Relaxed structures from a DFT study of the reaction Hf-N-H* + WF6 → Hf-N-WF5* + HF (next cycle's ligand exchange; following N-H* + HfCl4 → N-HfCl3* + HCl and then N-HfCl3* + NH3 → N-HfCl2(NH2)* + HCl and then N-HfCl2(NH2)* + NH3 → N-HfCl(NH2)2* + HCl and then N-HfCl(NH2)2* + NH3 → N-Hf(NH2)3* + HCl; the grafted Hf is bonded to one N and two NH2 of the surface) on β-Si3N4(0001) with 6.0 NH2 and 6.0 NH per nm²

They can include metastable forms and reference structures, such as a clean host or a free molecule. Learned potentials proposed many of the starting structures, and made any amorphous part.

A slab (F5H49HfN72Si45W), relaxed in r2SCAN+rVV10 with the first 60 atoms held:
173
Lattice="13.1581 0 0 -6.5791 11.3953 0 0 0 27.5" pbc="T T F"
H 10.907 0.976 6
H 6.859 1.361 6
H 1.971 1.461 6
H 4.328 4.775 6
H 0.28 5.159 6
H 8.55 5.26 6
H -2.251 8.573 6
H 6.859 8.958 6
H 1.971 9.058 6
H 4.546 1.866 6.36
H -0.657 2.727 6.36
H 9.268 3.005 6.359
H -2.033 5.664 6.36
H 5.922 6.525 6.36
H 2.69 6.803 6.359
H 4.546 9.463 6.36
H -0.657 10.323 6.36
H -3.89 10.602 6.359
N 8.772 0 7.197
Si 10.487 0.212 7.197
Si 7.731 1.378 7.197
Si 1.52 2.207 7.197
N -0.203 2.392 7.197
N 4.609 2.426 7.197
N 8.752 2.779 7.197
N 2.193 3.798 7.197
Si 3.908 4.011 7.197
Si 1.152 5.177 7.197
Si 8.099 6.006 7.197
N -1.97 6.225 7.197
N 6.376 6.19 7.197
N 2.173 6.577 7.197
N -4.386 7.597 7.197
Si -2.672 7.809 7.197
Si 7.731 8.975 7.197
Si 1.52 9.804 7.197
N -0.203 9.989 7.197
N 4.609 10.023 7.197
N -4.406 10.375 7.197
N 4.386 0 8.649
N 10.985 1.02 8.649
N 1.97 1.372 8.649
N 6.782 1.406 8.649
Si 5.059 1.591 8.649
Si -1.152 2.42 8.649
Si 9.251 3.586 8.649
N -2.193 3.798 8.649
N 4.406 4.818 8.649
N 0.203 5.205 8.649
N 8.549 5.171 8.649
Si -1.52 5.39 8.649
Si 5.427 6.218 8.649
Si 2.672 7.384 8.649
N 4.386 7.597 8.649
N -2.173 8.617 8.649
N 1.97 8.969 8.649
N 6.782 9.003 8.649
Si 5.059 9.188 8.649
Si -1.152 10.017 8.649
Si -3.908 11.183 8.649
N 8.776 0.004 10.118
Si 10.497 0.205 10.103
Si 7.74 1.39 10.096
Si 1.507 2.209 10.108
N -0.221 2.4 10.103
N 4.614 2.415 10.096
N 8.76 2.794 10.101
N 2.189 3.799 10.126
Si 3.909 4.001 10.102
Si 1.153 5.186 10.106
Si 8.087 6.003 10.103
N -1.956 6.218 10.104
N 6.361 6.178 10.093
N 2.184 6.581 10.092
N -4.382 7.592 10.114
Si -2.666 7.804 10.096
Si 7.736 8.973 10.095
Si 1.509 9.81 10.083
N -0.215 9.994 10.098
N 4.618 10.011 10.096
N -4.405 10.383 10.096
N 6.786 1.395 11.545
Si 5.066 1.579 11.55
Si 2.678 7.389 11.547
N -2.194 8.638 11.54
N 6.783 8.945 11.532
N 1.999 8.971 11.514
Si 5.078 9.163 11.541
N 4.376 0.003 11.636
N 10.994 1.014 11.554
N 1.962 1.389 11.571
Si -1.165 2.424 11.57
Si 9.236 3.606 11.571
N 4.409 4.791 11.561
N 0.216 5.232 11.568
N 8.531 5.179 11.557
Si -1.504 5.41 11.58
Si 5.424 6.192 11.558
N 4.39 7.579 11.65
Si -1.144 10.023 11.582
Si -3.922 11.195 11.555
N -2.199 3.818 11.68
N 4.575 2.446 12.949
N 8.714 2.719 12.945
N 6.42 6.188 12.942
Si 1.523 9.822 12.927
N 4.608 10.059 12.92
N -4.483 10.352 12.935
Si 10.498 0.224 13.016
Si 7.728 1.324 12.988
Si 1.525 2.228 13.027
N -0.17 2.436 12.964
Si 3.899 4.021 13.029
Si 1.143 5.178 13.036
Si 8.117 5.999 13.032
N -1.976 6.315 12.973
N 2.175 6.551 12.957
Si -2.697 7.858 12.987
Si 7.703 8.948 13.002
N -0.157 9.997 12.958
N 8.766 7.598 13.133
N 2.218 11.379 13.109
N 2.195 3.814 13.154
H 9.454 2.697 13.646
H -0.497 3.148 13.619
H 2.958 6.454 13.606
H 4.335 1.807 13.7
H -2.366 5.69 13.679
H 6.046 6.804 13.659
H 4.546 9.464 13.735
H -4.716 11.032 13.675
H -2.962 9.736 14.073
N -2.342 8.953 14.35
N 10.878 1.088 14.448
N 6.772 1.159 14.448
N 4.325 4.913 14.443
N 0.165 5.088 14.448
N 8.652 5.202 14.437
H 1.696 8.029 14.39
N 6.751 8.918 14.449
N 1.859 1.292 14.452
N 1.737 9.045 14.482
H 11.826 1.368 14.641
H 6.082 1.889 14.585
H 5.304 5.074 14.632
H -0.514 5.808 14.648
H 8.384 4.26 14.66
H 6.313 9.786 14.725
H 2.797 1.09 14.795
H 2.544 9.309 15.032
Hf -0.502 10.196 15.048
H 1.273 1.538 15.239
H 9.03 5.708 15.222
H 7.253 8.528 15.237
H -2.814 8.559 15.161
H 10.349 0.872 15.281
H 7.375 1.099 15.275
H 3.831 4.634 15.28
H 0.631 4.797 15.296
N -2.096 11.354 15.758
F -2.408 6.428 16.023
H -2.894 10.888 16.181
H 0.537 8.102 16.29
H 4.699 0.749 16.358
N -0.45 8.318 16.388
N 0.834 10.854 16.58
H 1.61 10.296 16.913
F -3.073 8.544 17.207
H 0.402 11.23 17.42
W -1.609 7.391 17.472
F -0.227 6.135 17.655
F -2.526 6.126 18.558
F -1.253 8.315 19.044

A slab (F5H49HfN72Si45W), relaxed in r2SCAN+rVV10 with the first 60 atoms held:
173
Lattice="13.1581 0 0 -6.5791 11.3953 0 0 0 27.5" pbc="T T F"
H 10.907 0.976 6
H 6.859 1.361 6
H 1.971 1.461 6
H 4.328 4.775 6
H 0.28 5.159 6
H 8.55 5.26 6
H -2.251 8.573 6
H 6.859 8.958 6
H 1.971 9.058 6
H 4.546 1.866 6.36
H -0.657 2.727 6.36
H 9.268 3.005 6.359
H -2.033 5.664 6.36
H 5.922 6.525 6.36
H 2.69 6.803 6.359
H 4.546 9.463 6.36
H -0.657 10.323 6.36
H -3.89 10.602 6.359
N 8.772 0 7.197
Si 10.487 0.212 7.197
Si 7.731 1.378 7.197
Si 1.52 2.207 7.197
N -0.203 2.392 7.197
N 4.609 2.426 7.197
N 8.752 2.779 7.197
N 2.193 3.798 7.197
Si 3.908 4.011 7.197
Si 1.152 5.177 7.197
Si 8.099 6.006 7.197
N -1.97 6.225 7.197
N 6.376 6.19 7.197
N 2.173 6.577 7.197
N -4.386 7.597 7.197
Si -2.672 7.809 7.197
Si 7.731 8.975 7.197
Si 1.52 9.804 7.197
N -0.203 9.989 7.197
N 4.609 10.023 7.197
N -4.406 10.375 7.197
N 4.386 0 8.649
N 10.985 1.02 8.649
N 1.97 1.372 8.649
N 6.782 1.406 8.649
Si 5.059 1.591 8.649
Si -1.152 2.42 8.649
Si 9.251 3.586 8.649
N -2.193 3.798 8.649
N 4.406 4.818 8.649
N 0.203 5.205 8.649
N 8.549 5.171 8.649
Si -1.52 5.39 8.649
Si 5.427 6.218 8.649
Si 2.672 7.384 8.649
N 4.386 7.597 8.649
N -2.173 8.617 8.649
N 1.97 8.969 8.649
N 6.782 9.003 8.649
Si 5.059 9.188 8.649
Si -1.152 10.017 8.649
Si -3.908 11.183 8.649
Si 10.486 0.201 10.096
Si 7.738 1.388 10.097
Si 1.507 2.205 10.101
N -0.219 2.389 10.092
N 4.617 2.411 10.097
N 8.76 2.79 10.091
N 2.191 3.796 10.119
Si 3.91 3.994 10.098
Si 1.16 5.185 10.099
Si 8.085 6.008 10.099
N -1.957 6.221 10.098
N 6.359 6.189 10.096
N 2.183 6.587 10.095
N -4.385 7.596 10.12
Si -2.665 7.807 10.102
Si 7.738 8.983 10.098
Si 1.497 9.803 10.09
N -0.229 9.983 10.13
N 4.612 10.011 10.093
N -4.395 10.384 10.099
N 2.188 11.392 10.116
N 10.974 1.008 11.547
Si -1.169 2.407 11.548
Si 9.256 3.609 11.542
N 8.526 5.171 11.549
N 1.986 8.98 11.533
N 6.784 8.995 11.543
Si 5.069 9.178 11.545
N 1.961 1.376 11.55
N 6.795 1.41 11.552
Si 5.074 1.58 11.558
N -2.187 3.808 11.639
N 4.4 4.8 11.55
N 0.221 5.22 11.552
Si -1.495 5.394 11.559
Si 5.412 6.197 11.555
Si 2.667 7.393 11.555
N -2.198 8.615 11.569
Si -1.143 9.995 11.65
Si -3.901 11.197 11.556
N 4.384 7.59 11.658
N -2.184 11.391 11.664
N -0.172 2.395 12.929
N 4.582 2.458 12.938
N 8.765 2.742 12.922
N 6.4 6.182 12.948
N -2 6.268 12.944
Si 1.5 9.844 12.944
N 4.567 10.067 12.92
N -4.431 10.318 12.926
Si 10.463 0.237 13.012
Si 7.727 1.392 13.004
Si 1.523 2.204 13.01
Si 3.896 4.015 13.011
Si 1.137 5.143 13.021
Si 8.096 5.983 13.017
N 2.169 6.527 12.96
Si -2.736 7.797 12.98
Si 7.699 8.959 13.011
N 8.754 0.012 13.132
N 2.196 3.787 13.141
N 8.725 7.58 13.127
N -0.186 9.902 13.071
H 9.511 2.703 13.614
H -0.517 3.059 13.622
H 2.973 6.382 13.579
H 6.058 6.849 13.637
H 4.252 1.829 13.666
H -2.325 5.63 13.668
H 4.432 9.452 13.712
H -4.022 10.687 13.776
H 1.891 7.965 14.256
N 10.865 1.102 14.442
N 2.019 1.395 14.44
N 4.297 4.927 14.426
N 0.14 5.006 14.417
N 8.679 5.192 14.435
N 6.723 8.918 14.441
N 1.811 8.968 14.445
N 6.795 1.48 14.462
N -2.319 8.554 14.536
H 8.409 4.233 14.595
H 5.272 5.131 14.595
H 6.216 9.77 14.64
H 11.823 1.331 14.653
H 6.417 2.395 14.673
H 1.504 0.596 14.781
H -0.316 5.847 14.76
H -3.081 9.171 14.806
H 5.502 0.542 14.879
H 2.559 9.278 15.05
H 2.279 1.977 15.221
H 0.621 4.561 15.189
H -2.372 7.785 15.207
Hf -0.312 9.453 15.231
H 10.321 0.895 15.268
H 7.297 1.071 15.258
H 3.836 4.617 15.271
H 8.615 5.736 15.285
H 7.266 8.674 15.262
N 4.829 0.003 15.527
N -0.006 7.573 16.037
H 0.877 7.084 16.05
F -4.127 10.202 16.15
N 0.834 10.743 16.421
H 1.728 10.423 16.775
H -0.518 7.305 16.87
F -1.735 9.327 17.041
W -2.659 11.07 17.023
F 2.914 1.228 17.157
H 0.423 11.299 17.163
F 5.195 0.406 18.18
F -3.441 10.356 18.623

A slab (F5H49HfN72Si45W), relaxed in r2SCAN+rVV10 with the first 60 atoms held:
173
Lattice="13.1581 0 0 -6.5791 11.3953 0 0 0 27.5" pbc="T T F"
H 10.907 0.976 6
H 6.859 1.361 6
H 1.971 1.461 6
H 4.328 4.775 6
H 0.28 5.159 6
H 8.55 5.26 6
H -2.251 8.573 6
H 6.859 8.958 6
H 1.971 9.058 6
H 4.546 1.866 6.36
H -0.657 2.727 6.36
H 9.268 3.005 6.359
H -2.033 5.664 6.36
H 5.922 6.525 6.36
H 2.69 6.803 6.359
H 4.546 9.463 6.36
H -0.657 10.323 6.36
H -3.89 10.602 6.359
N 8.772 0 7.197
Si 10.487 0.212 7.197
Si 7.731 1.378 7.197
Si 1.52 2.207 7.197
N -0.203 2.392 7.197
N 4.609 2.426 7.197
N 8.752 2.779 7.197
N 2.193 3.798 7.197
Si 3.908 4.011 7.197
Si 1.152 5.177 7.197
Si 8.099 6.006 7.197
N -1.97 6.225 7.197
N 6.376 6.19 7.197
N 2.173 6.577 7.197
N -4.386 7.597 7.197
Si -2.672 7.809 7.197
Si 7.731 8.975 7.197
Si 1.52 9.804 7.197
N -0.203 9.989 7.197
N 4.609 10.023 7.197
N -4.406 10.375 7.197
N 4.386 0 8.649
N 10.985 1.02 8.649
N 1.97 1.372 8.649
N 6.782 1.406 8.649
Si 5.059 1.591 8.649
Si -1.152 2.42 8.649
Si 9.251 3.586 8.649
N -2.193 3.798 8.649
N 4.406 4.818 8.649
N 0.203 5.205 8.649
N 8.549 5.171 8.649
Si -1.52 5.39 8.649
Si 5.427 6.218 8.649
Si 2.672 7.384 8.649
N 4.386 7.597 8.649
N -2.173 8.617 8.649
N 1.97 8.969 8.649
N 6.782 9.003 8.649
Si 5.059 9.188 8.649
Si -1.152 10.017 8.649
Si -3.908 11.183 8.649
Si 10.485 0.201 10.095
Si 7.737 1.388 10.102
Si 1.507 2.204 10.103
N -0.219 2.389 10.091
N 4.62 2.411 10.098
N 8.76 2.79 10.091
N 2.19 3.796 10.12
Si 3.91 3.993 10.1
Si 1.16 5.186 10.1
Si 8.083 6.009 10.099
N -1.958 6.221 10.097
N 6.357 6.189 10.097
N 2.182 6.588 10.096
N -4.385 7.597 10.12
Si -2.666 7.806 10.1
Si 7.738 8.985 10.099
Si 1.498 9.805 10.086
N -0.228 9.981 10.127
N 4.612 10.011 10.092
N -4.395 10.385 10.1
N 2.188 11.393 10.115
N 10.973 1.008 11.545
Si -1.168 2.407 11.546
Si 9.257 3.611 11.541
N 8.524 5.172 11.549
N 1.988 8.983 11.527
N 6.784 8.998 11.544
Si 5.069 9.179 11.544
N 1.958 1.377 11.553
N 6.802 1.409 11.562
Si 5.08 1.582 11.562
N -2.185 3.808 11.633
N 4.397 4.798 11.554
N 0.221 5.227 11.554
Si -1.495 5.392 11.556
Si 5.408 6.195 11.556
Si 2.667 7.396 11.556
N -2.195 8.611 11.569
Si -1.149 9.998 11.638
Si -3.9 11.201 11.558
N 4.384 7.59 11.658
N -2.183 11.393 11.654
N -0.171 2.4 12.925
N 4.569 2.451 12.939
N 8.779 2.754 12.929
N -2.009 6.259 12.943
Si 1.506 9.853 12.932
N 4.564 10.069 12.917
N -4.419 10.315 12.927
Si 10.462 0.239 13.011
Si 7.731 1.417 13.032
Si 1.523 2.207 13.017
Si 3.894 4.01 13.017
Si 1.138 5.151 13.024
Si 8.089 5.981 13.017
N 6.395 6.18 12.95
N 2.164 6.54 12.966
Si -2.747 7.789 12.971
Si 7.7 8.964 13.012
N 8.751 0.02 13.135
N 2.192 3.795 13.148
N 8.718 7.579 13.124
N -0.186 9.9 13.061
H 9.531 2.717 13.614
H -0.518 3.059 13.621
H -2.376 5.618 13.646
H 2.965 6.399 13.589
H 6.053 6.846 13.64
H 4.297 1.821 13.69
H 4.453 9.458 13.716
H -4.018 10.687 13.78
H 1.851 8.004 14.291
N 10.885 1.098 14.436
N 2.003 1.402 14.446
N 4.298 4.922 14.432
N 0.141 5.025 14.422
N 8.678 5.199 14.439
N 6.725 8.93 14.443
N 1.81 9.015 14.447
N 6.918 1.621 14.532
N -2.319 8.523 14.534
H 11.843 1.331 14.642
H 6.556 2.564 14.618
H 8.426 4.236 14.602
H 5.274 5.122 14.598
H 6.231 9.792 14.637
H 6.129 1.005 14.746
H -0.389 5.833 14.721
H 1.518 0.59 14.793
H -3.052 9.174 14.813
H 2.59 9.298 15.024
H 2.323 1.96 15.223
H 0.612 4.611 15.216
H -2.386 7.763 15.211
Hf -0.383 9.483 15.183
H 10.318 0.981 15.261
H 3.848 4.595 15.277
H 8.592 5.745 15.286
H 7.275 8.698 15.263
N -1.696 11.206 15.531
H 7.686 0.35 15.993
H 0.863 7.08 15.982
N 0.093 7.714 16.14
F -4.156 10.307 16.131
N 0.9 10.893 16.53
H 1.758 10.499 16.897
H -0.401 7.418 16.974
W -2.637 11.113 17.004
F 3.04 1.347 17.119
F -1.641 9.325 17.057
H 0.34 11.199 17.327
F 5.265 0.405 18.171
F -3.361 10.203 18.547
